Relaxed structures from a DFT study of interstitial O at the coincidence interface of RuAl(110) with Si-terminated 3C-SiC(111)

They can include metastable forms and reference structures, such as a clean host or a free molecule. Learned potentials proposed many of the starting structures, and made any amorphous part.

A periodic cell (Al64ORu64), relaxed in r2SCAN:
129
Lattice="11.9321 0 0 0 11.9321 0 0 0 11.9321" pbc="T T T"
Al 4.493 1.486 1.53
Al 7.458 1.486 1.475
Al 10.423 1.486 1.53
Al 1.491 4.485 1.53
Al 4.485 4.478 1.506
Al 7.458 4.461 1.478
Al 10.432 4.479 1.506
Al 1.491 7.452 1.476
Al 4.466 7.451 1.479
Al 7.458 7.452 1.48
Al 10.45 7.453 1.479
Al 1.492 10.419 1.53
Al 4.485 10.426 1.505
Al 7.459 10.443 1.478
Al 10.431 10.425 1.506
Al 1.492 1.486 1.808
Ru 3.006 2.999 3.011
Ru 5.977 2.98 2.989
Ru 8.94 2.98 2.989
Ru 11.91 2.999 3.011
Ru 2.985 5.969 2.988
Ru 5.972 5.965 2.974
Ru 8.945 5.966 2.974
Ru 11.93 5.97 2.989
Ru -0.001 8.934 2.988
Ru 2.986 8.934 2.988
Ru 5.972 8.938 2.974
Ru 8.944 8.938 2.974
Ru 3.006 11.905 3.01
Ru 5.977 11.924 2.988
Ru 8.94 11.924 2.989
Ru 11.91 11.904 3.01
Al 1.492 1.486 4.519
Al 4.487 1.486 4.484
Al 7.458 1.486 4.481
Al 10.43 1.486 4.484
Al 1.492 4.48 4.484
Al 4.493 4.487 4.481
Al 7.458 4.478 4.472
Al 10.423 4.487 4.481
Al 1.492 7.452 4.481
Al 4.484 7.452 4.471
Al 7.458 7.452 4.464
Al 10.432 7.452 4.471
Al 1.492 10.424 4.484
Al 4.494 10.417 4.481
Al 7.458 10.426 4.472
Al 10.423 10.417 4.481
Ru 2.997 2.99 5.963
Ru 5.973 2.983 5.963
Ru 8.943 2.983 5.963
Ru 11.919 2.99 5.964
Ru 2.989 5.967 5.963
Ru 5.975 5.969 5.963
Ru 8.941 5.97 5.963
Ru 11.927 5.967 5.964
Ru 2.99 8.937 5.963
Ru 5.975 8.934 5.963
Ru 8.941 8.934 5.963
Ru 11.927 8.937 5.963
Ru 2.997 11.914 5.963
Ru 5.973 11.921 5.963
Ru 8.943 11.921 5.963
Ru 11.919 11.914 5.963
Al 1.492 1.486 7.407
Al 4.487 1.486 7.443
Al 7.458 1.486 7.446
Al 10.43 1.486 7.443
Al 1.492 4.48 7.442
Al 4.493 4.487 7.446
Al 10.423 4.487 7.446
Al 1.492 7.452 7.446
Al 1.492 10.424 7.442
Al 4.494 10.417 7.446
Al 10.423 10.417 7.446
Al 7.458 4.478 7.455
Al 4.484 7.452 7.456
Al 7.458 7.452 7.463
Al 10.432 7.452 7.456
Al 7.458 10.426 7.455
Ru 3.006 3 8.917
Ru 5.976 2.98 8.938
Ru 8.94 2.98 8.938
Ru 11.91 2.999 8.916
Ru 2.985 5.97 8.938
Ru 11.93 5.97 8.938
Ru -0.001 8.934 8.938
Ru 2.986 8.934 8.938
Ru 3.006 11.905 8.916
Ru 5.977 11.924 8.938
Ru 8.94 11.924 8.938
Ru 11.91 11.905 8.916
Ru 5.972 5.966 8.953
Ru 8.945 5.966 8.953
Ru 5.972 8.938 8.953
Ru 8.944 8.938 8.953
Al 1.492 1.486 10.118
Al 4.493 1.485 10.397
Al 10.424 1.486 10.397
Al 1.492 4.485 10.397
Al 4.485 4.479 10.421
Al 7.458 4.461 10.448
Al 10.431 4.478 10.421
Al 4.466 7.452 10.447
Al 7.458 7.452 10.446
Al 10.45 7.453 10.447
Al 1.493 10.419 10.397
Al 4.485 10.425 10.421
Al 7.458 10.443 10.448
Al 10.431 10.426 10.421
Al 7.458 1.486 10.452
Al 1.493 7.452 10.451
O 1.492 1.486 11.929
Ru 3.016 3.008 11.93
Ru 5.945 2.98 11.929
Ru 8.971 2.98 11.929
Ru 11.901 3.008 11.929
Ru 2.985 5.938 11.93
Ru 11.931 5.939 11.929
Ru 5.968 5.963 11.929
Ru 8.949 5.963 11.929
Ru 5.968 8.941 11.93
Ru 8.948 8.941 11.93
Ru -0.001 8.966 11.929
Ru 2.985 8.965 11.93
Ru 3.016 11.896 11.93
Ru 5.946 11.924 11.93
Ru 8.971 11.924 11.93
Ru 11.9 11.896 11.929

A periodic cell (Al78C80ORu78Si80), relaxed in r2SCAN with the first 66 atoms held:
317
Lattice="-8.9482 8.4365 0 -5.9655 -12.6547 0 -0.5415 -0.1772 22.9711" pbc="T T T"
Si -8.289 -10.577 20.204
Si -5.266 -9.76 20.234
Si -10.53 -8.459 20.198
Si -4.512 -6.818 20.2
Si -12.781 -6.377 20.186
Si -9.772 -5.571 20.23
Si -6.78 -4.674 20.187
Si -14.988 -4.277 20.176
Si -3.815 -3.89 20.176
Si -11.979 -3.455 20.225
Si -9.026 -2.583 20.207
Si -6.049 -1.75 20.206
Si -3.044 -0.958 20.249
Si -11.249 -0.465 20.199
Si -8.294 0.38 20.213
Si -5.274 1.254 20.211
Si -10.504 2.497 20.154
Si -7.533 3.328 20.23
Si -9.776 5.386 20.202
Si -7.515 -7.658 20.253
C -7.003 -9.369 20.807
C -9.242 -7.257 20.842
C -3.278 -5.556 20.793
C -11.516 -5.171 20.834
C -8.513 -4.281 20.769
C -5.529 -3.414 20.829
C -2.553 -2.675 20.818
C -10.742 -2.168 20.755
C -12.961 -0.067 20.777
C -10.011 0.809 20.804
C -7.011 1.589 20.839
C -9.258 3.713 20.79
C -6.299 4.602 20.774
C -8.579 6.693 20.828
C -6.235 -6.356 20.936
C -13.73 -3.068 20.883
C -7.768 -1.312 20.882
C -4.812 -0.457 20.858
C -1.851 0.372 20.894
C -4.04 2.533 20.858
Ru -6.372 -0.106 22.499
Ru -6.388 -4.475 22.636
Ru -15.377 -4.432 22.608
Ru -3.488 -0.151 22.619
Ru -9.481 -8.559 22.699
Ru -6.478 -8.618 22.744
Ru -3.326 -4.41 22.695
Ru -9.369 -4.341 22.678
Ru -9.439 -0.077 22.74
Al -11.008 1.851 22.734
Al -10.937 -6.439 22.801
Ru -12.351 -4.352 22.76
Al -4.968 -2.362 22.795
Al -2.024 -2.256 22.817
Al -10.909 -2.214 22.808
Al -7.884 -2.237 22.832
Al -7.847 1.945 22.787
Ru -6.439 4.141 22.818
Al -7.944 6.161 22.79
Al -7.885 -10.7 22.891
Al -7.975 -6.51 22.857
Al -4.991 -6.472 22.894
Al -13.923 -2.303 22.874
Ru -12.575 -0.149 22.872
Al -4.851 2.02 22.853
Ru -9.382 3.953 22.886
Al -7.367 -4.175 1.828
Al -4.387 -4.196 1.835
Ru -5.877 -2.076 1.833
Al -4.416 0.028 1.844
Ru -5.875 2.138 1.85
Ru -8.898 2.191 1.816
Ru -8.882 6.332 1.834
Ru -5.901 -10.536 1.909
Al -10.318 -8.4 1.902
Al -7.411 -8.4 1.862
Ru -11.856 -6.292 1.895
Ru -8.895 -6.26 1.887
Ru -5.916 -6.293 1.928
Al -13.355 -4.193 1.898
Al -10.4 -4.16 1.909
Ru -11.87 -2.05 1.887
Ru -8.867 -2.076 1.856
Ru -2.931 -2.055 1.86
Al -10.33 0.029 1.901
Al -7.372 0.037 1.854
Al -1.393 0.01 1.882
Ru -11.865 2.115 1.901
Ru -2.891 2.107 1.902
Al -4.476 -8.41 1.981
Al -10.452 4.265 1.95
Al -7.347 4.26 1.984
Ru -5.887 0.038 3.945
Al -7.366 -10.523 4.03
Ru -8.86 -8.406 3.983
Ru -5.918 -8.407 4.019
Al -10.366 -6.285 4.006
Al -7.393 -6.282 4.01
Al -4.406 -6.292 4.032
Ru -14.839 -4.193 3.99
Ru -11.873 -4.181 3.998
Ru -8.871 -4.168 3.966
Ru -5.887 -4.171 3.957
Ru -2.939 -4.178 4
Al -13.352 -2.067 4.032
Al -10.375 -2.059 3.991
Al -7.378 -2.06 3.978
Al -4.392 -2.064 3.997
Al -1.421 -2.077 3.994
Ru -11.862 0.049 4.008
Ru -2.898 0.029 3.978
Ru -8.874 0.056 3.966
Al -4.396 2.141 3.995
Al -10.368 2.154 4.003
Al -7.403 2.153 3.967
Ru -8.896 4.256 3.994
Ru -5.874 4.254 3.991
Al -7.399 6.355 3.992
Al -4.383 0.035 6.043
Al -7.376 0.051 6.043
Al -10.36 -8.392 6.068
Al -7.374 -8.404 6.106
Al -4.404 -8.384 6.115
Ru -11.877 -6.27 6.098
Ru -8.859 -6.279 6.1
Ru -5.9 -6.286 6.141
Al -13.367 -4.163 6.106
Al -10.358 -4.168 6.056
Al -7.385 -4.163 6.052
Al -4.404 -4.174 6.104
Ru -5.881 -2.072 6.091
Ru -2.89 -2.071 6.145
Ru -11.853 -2.049 6.143
Ru -8.888 -2.048 6.087
Al -1.408 0.038 6.109
Al -10.379 0.064 6.081
Ru -2.898 2.131 6.103
Ru -11.859 2.175 6.141
Ru -8.883 2.173 6.119
Ru -5.906 2.157 6.068
Al -10.375 4.267 6.108
Al -7.394 4.269 6.061
Ru -8.881 6.368 6.138
Ru -5.882 -10.503 6.16
Al -10.345 -6.274 8.149
Ru -8.881 -4.159 8.146
Al -7.393 -2.054 8.134
Ru -5.836 0.029 8.106
Ru -8.871 0.095 8.143
Al -4.434 2.164 8.107
Ru -5.914 4.303 8.146
Al -7.39 -10.516 8.232
Ru -8.871 -8.401 8.157
Ru -5.89 -8.355 8.248
Ru -14.846 -4.194 8.245
Ru -11.835 -4.156 8.166
Ru -5.926 -4.213 8.188
Al -4.385 -2.106 8.229
Al -10.369 -2.013 8.239
Ru -2.922 0.002 8.227
Ru -11.864 0.118 8.241
Al -7.349 2.176 8.201
Ru -8.858 4.311 8.219
Al -7.411 -6.297 8.271
Al -4.412 -6.268 8.282
Ru -2.901 -4.158 8.262
Al -1.41 -2.058 8.329
Al -13.313 -2.036 8.277
Al -10.363 2.195 8.284
Al -7.387 6.417 8.278
Al -10.394 -8.383 10.102
Al -7.181 0.057 10.093
Al -7.434 -8.475 10.188
Al -7.499 -4.177 10.184
Al -4.507 -4.191 10.155
Al -13.232 -4.081 10.187
Al -10.298 -4.052 10.195
Al -10.369 0.127 10.218
Al -10.264 4.266 10.21
Al -7.342 4.34 10.193
Al -4.423 -8.41 10.277
Ru -5.951 -2.094 10.258
Ru -8.818 -2.041 10.29
Al -4.426 -0.085 10.264
Al -1.49 0.071 10.254
Ru -5.753 2.139 10.323
Ru -2.983 2.127 10.323
Ru -5.878 -10.515 10.356
Ru -11.797 -6.26 10.35
Ru -9.032 -6.276 10.366
Ru -8.79 2.256 10.39
Ru -11.794 -2.006 10.457
Ru -11.959 2.23 10.638
Ru -6.07 -6.276 10.819
Ru -8.814 6.597 10.795
Ru -2.891 -2.291 10.862
O -8.571 0.217 11.243
Si -10.43 2.416 12.541
Si -8.312 -10.55 12.596
Si -5.37 -9.775 12.583
Si -4.511 -6.836 12.608
Si -12.741 -6.401 12.552
Si -9.755 -5.533 12.574
Si -15.014 -4.205 12.626
Si -12.001 -3.305 12.614
Si -9.034 -2.582 12.643
Si -6.069 -1.68 12.591
Si -11.335 -0.602 12.631
Si -5.37 1.306 12.604
Si -7.628 3.233 12.579
Si -10.578 -8.525 12.662
Si -7.601 -7.593 12.65
Si -6.789 -4.648 12.682
Si -3.858 -3.791 12.652
Si -3.13 -0.78 12.708
Si -9.819 5.435 12.657
Si -8.352 0.32 12.906
C -3.287 -5.517 13.147
C -6.289 -6.37 13.205
C -11.516 -5.077 13.191
C -2.595 -2.526 13.218
C -6.36 4.548 13.243
C -8.528 6.708 13.175
C -7.081 -9.289 13.283
C -9.329 -7.232 13.287
C -8.526 -4.275 13.296
C -5.558 -3.391 13.301
C -13.757 -2.996 13.303
C -4.852 -0.398 13.295
C -13.048 -0.083 13.277
C -1.828 0.415 13.29
C -10.093 0.744 13.331
C -4.081 2.487 13.343
C -9.327 3.754 13.283
C -10.729 -2.185 13.406
C -7.781 -1.342 13.371
C -7.106 1.606 13.35
Si -3.307 -5.546 15.115
Si -11.524 -5.104 15.12
Si -6.327 4.579 15.142
Si -8.544 6.698 15.131
Si -7.067 -9.31 15.169
Si -9.301 -7.226 15.178
Si -6.293 -6.384 15.156
Si -8.538 -4.269 15.179
Si -5.562 -3.409 15.178
Si -13.765 -2.996 15.173
Si -2.602 -2.555 15.161
Si -10.763 -2.168 15.233
Si -7.789 -1.329 15.229
Si -4.833 -0.428 15.18
Si -13.032 -0.068 15.162
Si -1.833 0.4 15.178
Si -10.067 0.777 15.201
Si -7.065 1.643 15.212
Si -4.069 2.491 15.205
Si -9.307 3.747 15.159
C -5.042 -5.121 15.743
C -11.046 4.178 15.748
C -6.551 -11.004 15.797
C -8.786 -8.901 15.828
C -5.806 -8.066 15.795
C -11.043 -6.799 15.765
C -8.028 -5.97 15.781
C -13.268 -4.702 15.759
C -10.272 -3.873 15.82
C -7.283 -3.02 15.829
C -4.318 -2.136 15.786
C -12.515 -1.747 15.813
C -1.332 -1.315 15.761
C -9.524 -0.898 15.841
C -6.552 -0.045 15.841
C -3.561 0.796 15.825
C -11.795 1.211 15.781
C -8.811 2.058 15.801
C -5.813 2.905 15.81
C -8.057 5.009 15.767
Si -6.547 -11.004 17.685
Si -8.782 -8.895 17.71
Si -5.795 -8.072 17.699
Si -11.034 -6.8 17.669
Si -8.028 -5.969 17.689
Si -5.046 -5.125 17.657
Si -13.262 -4.696 17.664
Si -10.272 -3.863 17.706
Si -7.286 -3.009 17.702
Si -4.312 -2.154 17.686
Si -12.507 -1.744 17.696
Si -1.331 -1.325 17.679
Si -9.525 -0.892 17.705
Si -6.545 -0.037 17.716
Si -3.56 0.799 17.707
Si -11.775 1.205 17.674
Si -8.787 2.054 17.685
Si -5.802 2.916 17.69
Si -11.035 4.166 17.659
Si -8.047 5.001 17.673
C -8.278 -10.599 18.324
C -5.287 -9.773 18.321
C -10.52 -8.478 18.299
C -7.514 -7.641 18.341
C -4.554 -6.803 18.305
C -12.777 -6.383 18.29
C -9.77 -5.559 18.319
C -6.771 -4.709 18.297
C -15.006 -4.27 18.29
C -3.816 -3.852 18.276
C -12.017 -3.448 18.312
C -9.01 -2.589 18.318
C -6.039 -1.737 18.324
C -3.064 -0.903 18.336
C -11.259 -0.476 18.295
C -8.279 0.367 18.325
C -5.286 1.228 18.328
C -10.527 2.472 18.271
C -7.535 3.307 18.311
C -9.781 5.418 18.288

A periodic cell (Al78C80ORu78Si80), relaxed in r2SCAN with the first 66 atoms held:
317
Lattice="-8.9482 8.4365 0 -5.9655 -12.6547 0 -0.5415 -0.1772 22.9711" pbc="T T T"
Si -8.289 -10.577 20.204
Si -5.266 -9.76 20.234
Si -10.53 -8.459 20.198
Si -4.512 -6.818 20.2
Si -12.781 -6.377 20.186
Si -9.772 -5.571 20.23
Si -6.78 -4.674 20.187
Si -14.988 -4.277 20.176
Si -3.815 -3.89 20.176
Si -11.979 -3.455 20.225
Si -9.026 -2.583 20.207
Si -6.049 -1.75 20.206
Si -3.044 -0.958 20.249
Si -11.249 -0.465 20.199
Si -8.294 0.38 20.213
Si -5.274 1.254 20.211
Si -10.504 2.497 20.154
Si -7.533 3.328 20.23
Si -9.776 5.386 20.202
Si -7.515 -7.658 20.253
C -7.003 -9.369 20.807
C -9.242 -7.257 20.842
C -3.278 -5.556 20.793
C -11.516 -5.171 20.834
C -8.513 -4.281 20.769
C -5.529 -3.414 20.829
C -2.553 -2.675 20.818
C -10.742 -2.168 20.755
C -12.961 -0.067 20.777
C -10.011 0.809 20.804
C -7.011 1.589 20.839
C -9.258 3.713 20.79
C -6.299 4.602 20.774
C -8.579 6.693 20.828
C -6.235 -6.356 20.936
C -13.73 -3.068 20.883
C -7.768 -1.312 20.882
C -4.812 -0.457 20.858
C -1.851 0.372 20.894
C -4.04 2.533 20.858
Ru -6.372 -0.106 22.499
Ru -6.388 -4.475 22.636
Ru -15.377 -4.432 22.608
Ru -3.488 -0.151 22.619
Ru -9.481 -8.559 22.699
Ru -6.478 -8.618 22.744
Ru -3.326 -4.41 22.695
Ru -9.369 -4.341 22.678
Ru -9.439 -0.077 22.74
Al -11.008 1.851 22.734
Al -10.937 -6.439 22.801
Ru -12.351 -4.352 22.76
Al -4.968 -2.362 22.795
Al -2.024 -2.256 22.817
Al -10.909 -2.214 22.808
Al -7.884 -2.237 22.832
Al -7.847 1.945 22.787
Ru -6.439 4.141 22.818
Al -7.944 6.161 22.79
Al -7.885 -10.7 22.891
Al -7.975 -6.51 22.857
Al -4.991 -6.472 22.894
Al -13.923 -2.303 22.874
Ru -12.575 -0.149 22.872
Al -4.851 2.02 22.853
Ru -9.382 3.953 22.886
Al -7.378 -4.189 1.827
Al -4.396 -4.209 1.832
Ru -5.887 -2.093 1.833
Al -4.433 0.013 1.839
Ru -5.883 2.121 1.849
Ru -8.905 2.173 1.817
Ru -8.891 6.315 1.829
Ru -5.909 -10.551 1.904
Al -10.326 -8.416 1.903
Al -7.42 -8.415 1.859
Ru -11.864 -6.308 1.892
Ru -8.902 -6.277 1.886
Ru -5.925 -6.308 1.928
Al -13.366 -4.207 1.892
Al -10.402 -4.175 1.902
Ru -11.876 -2.063 1.883
Ru -8.873 -2.091 1.856
Ru -2.941 -2.069 1.857
Al -10.337 0.015 1.9
Al -7.379 0.023 1.854
Al -1.405 -0.003 1.879
Ru -11.873 2.098 1.898
Ru -2.902 2.092 1.9
Al -10.462 4.248 1.946
Al -4.485 -8.426 1.981
Al -7.355 4.242 1.981
Al -7.386 -10.552 4.018
Ru -8.874 -8.432 3.982
Ru -5.936 -8.431 4.018
Al -10.379 -6.317 4.001
Al -7.414 -6.309 4.01
Al -4.42 -6.323 4.032
Ru -14.86 -4.221 3.979
Ru -11.881 -4.209 3.978
Ru -8.888 -4.196 3.967
Ru -5.905 -4.2 3.953
Ru -2.96 -4.21 3.993
Al -13.371 -2.097 4.019
Al -10.391 -2.088 3.987
Al -7.396 -2.092 3.981
Al -4.416 -2.095 3.994
Al -1.446 -2.103 3.985
Ru -11.876 0.018 4.01
Ru -8.888 0.022 3.966
Ru -5.911 0.009 3.953
Ru -2.935 0.002 3.966
Al -10.385 2.123 4
Al -7.421 2.124 3.966
Al -4.419 2.116 3.995
Ru -8.914 4.229 3.986
Ru -5.893 4.223 3.989
Al -7.416 6.329 3.982
Ru -5.91 -10.541 6.14
Al -10.383 -8.437 6.065
Al -7.403 -8.439 6.111
Al -4.435 -8.42 6.112
Ru -11.899 -6.324 6.082
Ru -8.886 -6.32 6.103
Ru -5.929 -6.324 6.138
Al -13.366 -4.209 6.06
Al -10.398 -4.211 6.052
Al -7.41 -4.205 6.054
Al -4.435 -4.222 6.099
Ru -11.887 -2.085 6.128
Ru -8.918 -2.101 6.087
Ru -5.906 -2.116 6.095
Ru -2.926 -2.122 6.135
Al -10.393 0.011 6.094
Al -7.409 -0.005 6.068
Al -4.42 -0.008 6.056
Al -1.467 -0.005 6.061
Ru -11.88 2.124 6.141
Ru -8.91 2.11 6.118
Ru -5.939 2.104 6.074
Ru -2.926 2.098 6.094
Al -10.401 4.215 6.091
Al -7.424 4.216 6.051
Ru -8.915 6.329 6.11
Al -10.393 -6.334 8.143
Ru -14.883 -4.218 8.125
Ru -8.928 -4.225 8.138
Al -7.428 -2.117 8.127
Ru -5.892 -0.032 8.145
Al -4.458 2.097 8.104
Ru -5.948 4.222 8.135
Al -7.43 -10.551 8.226
Ru -8.912 -8.449 8.167
Ru -5.962 -4.266 8.195
Ru -11.879 -4.215 8.158
Ru -2.938 -4.241 8.235
Al -4.41 -2.16 8.238
Al -10.426 -2.078 8.228
Ru -8.904 0.011 8.189
Ru -2.962 -0.042 8.206
Ru -11.898 0.068 8.236
Al -7.397 2.092 8.219
Ru -8.896 4.195 8.178
Al -7.425 6.331 8.212
Ru -5.925 -8.398 8.254
Al -7.45 -6.347 8.28
Al -4.451 -6.321 8.289
Al -13.343 -2.081 8.261
Al -1.454 -2.136 8.288
Al -10.376 2.108 8.301
Al -10.449 -8.454 10.105
Al -13.33 -4.205 10.145
Al -7.474 -8.504 10.193
Al -7.559 -4.234 10.185
Al -4.515 -4.224 10.152
Al -10.362 -4.117 10.201
Al -10.43 0.038 10.229
Al -7.31 -0.003 10.184
Al -1.519 -0.015 10.172
Al -10.304 4.138 10.189
Al -7.395 4.19 10.173
Ru -5.887 -10.478 10.316
Al -4.439 -8.432 10.273
Ru -11.899 -6.317 10.331
Ru -6.011 -2.15 10.257
Ru -8.875 -2.078 10.275
Al -4.47 -0.161 10.272
Ru -5.764 2.049 10.313
Ru -3.011 2.068 10.337
Ru -9.108 -6.327 10.378
Ru -8.925 6.193 10.389
Ru -11.863 -2.103 10.457
Ru -8.793 2.014 10.518
Ru -11.982 2.194 10.642
Ru -6.108 -6.296 10.826
Ru -2.927 -2.256 10.757
O -14.893 -4.138 11.238
Si -10.383 2.423 12.534
Si -8.283 -10.533 12.606
Si -5.347 -9.761 12.597
Si -4.499 -6.822 12.608
Si -12.765 -6.355 12.574
Si -9.752 -5.496 12.592
Si -3.82 -3.756 12.631
Si -11.997 -3.292 12.639
Si -9.032 -2.529 12.62
Si -6.055 -1.649 12.574
Si -11.306 -0.572 12.648
Si -5.337 1.324 12.614
Si -7.586 3.255 12.614
Si -9.698 5.48 12.588
Si -10.554 -8.471 12.678
Si -7.579 -7.57 12.658
Si -6.772 -4.615 12.676
Si -3.089 -0.789 12.687
Si -8.324 0.487 12.653
Si -14.966 -4.204 12.913
C -3.264 -5.497 13.114
C -6.271 -6.341 13.201
C -11.506 -5.053 13.22
C -2.525 -2.524 13.181
C -6.335 4.592 13.249
C -7.06 -9.267 13.287
C -9.302 -7.193 13.295
C -8.512 -4.231 13.284
C -5.532 -3.361 13.281
C -7.78 -1.243 13.267
C -4.815 -0.387 13.281
C -13.029 -0.065 13.281
C -1.812 0.432 13.326
C -10.066 0.754 13.311
C -4.054 2.521 13.332
C -9.288 3.778 13.283
C -8.501 6.738 13.33
C -13.734 -2.951 13.384
C -10.722 -2.162 13.41
C -7.043 1.652 13.379
Si -3.285 -5.53 15.097
Si -11.512 -5.079 15.142
Si -2.565 -2.543 15.142
Si -7.051 -9.292 15.177
Si -9.285 -7.198 15.187
Si -6.278 -6.362 15.154
Si -8.523 -4.238 15.169
Si -5.543 -3.385 15.161
Si -13.733 -2.958 15.232
Si -10.746 -2.145 15.237
Si -7.783 -1.271 15.164
Si -4.813 -0.416 15.169
Si -13.01 -0.047 15.168
Si -1.833 0.417 15.212
Si -10.03 0.787 15.18
Si -7.039 1.661 15.215
Si -4.054 2.515 15.205
Si -9.282 3.763 15.155
Si -6.309 4.6 15.155
Si -8.517 6.708 15.208
C -5.024 -5.1 15.73
C -11.026 4.19 15.74
C -6.541 -10.983 15.819
C -8.77 -8.879 15.829
C -5.789 -8.046 15.795
C -11.026 -6.778 15.777
C -8.012 -5.942 15.779
C -13.244 -4.672 15.811
C -10.254 -3.85 15.826
C -7.27 -2.976 15.79
C -4.291 -2.123 15.772
C -12.488 -1.714 15.842
C -1.324 -1.298 15.794
C -9.502 -0.88 15.833
C -6.532 -0.03 15.83
C -3.557 0.817 15.832
C -11.767 1.23 15.767
C -8.789 2.071 15.799
C -5.791 2.927 15.819
C -8.034 5.011 15.805
Si -5.034 -5.112 17.649
Si -6.541 -10.991 17.699
Si -8.772 -8.882 17.712
Si -5.784 -8.059 17.7
Si -11.024 -6.788 17.677
Si -8.017 -5.953 17.688
Si -13.246 -4.68 17.689
Si -10.26 -3.848 17.71
Si -7.277 -2.986 17.68
Si -4.3 -2.145 17.677
Si -12.49 -1.725 17.713
Si -1.329 -1.316 17.694
Si -9.51 -0.88 17.698
Si -6.536 -0.03 17.707
Si -3.558 0.81 17.713
Si -11.76 1.219 17.665
Si -8.775 2.062 17.681
Si -5.79 2.927 17.695
Si -11.024 4.175 17.653
Si -8.034 5.002 17.69
C -8.274 -10.588 18.328
C -5.278 -9.761 18.327
C -10.51 -8.467 18.304
C -7.505 -7.628 18.341
C -4.542 -6.792 18.3
C -12.768 -6.375 18.301
C -9.761 -5.547 18.322
C -6.762 -4.691 18.286
C -15 -4.259 18.301
C -3.806 -3.843 18.273
C -12.003 -3.432 18.327
C -8.998 -2.577 18.316
C -6.028 -1.728 18.318
C -3.062 -0.893 18.343
C -11.242 -0.46 18.299
C -8.267 0.375 18.324
C -5.282 1.236 18.329
C -10.516 2.482 18.27
C -7.524 3.31 18.32
C -9.773 5.425 18.295
